Relaxed crystal structures

MnTiO3 (R-3), relaxed in PBE:
{"group": "R-3", "cell": {"a": 5.137, "c": 14.322}, "sites": [["Mn", "6c", 0, 0, 0.1429], ["Ti", "6c", 0, 0, 0.3536], ["O", "18f", 0.0148, 0.3716, 0.9218]]}

ScAlO3 (R-3), relaxed in PBE:
{"group": "R-3", "cell": {"a": 5.072, "c": 13.843}, "sites": [["Sc", "6c", 0, 0, 0.138], ["Al", "6c", 0, 0, 0.347], ["O", "18f", 0.0192, 0.3766, 0.922]]}

YScO3 (R-3), relaxed in PBE:
{"group": "R-3", "cell": {"a": 5.568, "c": 14.813}, "sites": [["Y", "6c", 0, 0, 0.1377], ["Sc", "6c", 0, 0, 0.3523], ["O", "18f", 0.0276, 0.3813, 0.9197]]}

CaTiO3 (R-3), relaxed in PBE:
{"group": "R-3", "cell": {"a": 5.325, "c": 15.133}, "sites": [["Ca", "6c", 0, 0, 0.137], ["Ti", "6c", 0, 0, 0.3514], ["O", "18f", 0.0092, 0.3973, 0.9252]]}

CaHfO3 (R-3), relaxed in PBE:
{"group": "R-3", "cell": {"a": 5.578, "c": 15.375}, "sites": [["Ca", "6c", 0, 0, 0.1381], ["Hf", "6c", 0, 0, 0.3493], ["O", "18f", 0.02, 0.3906, 0.9236]]}
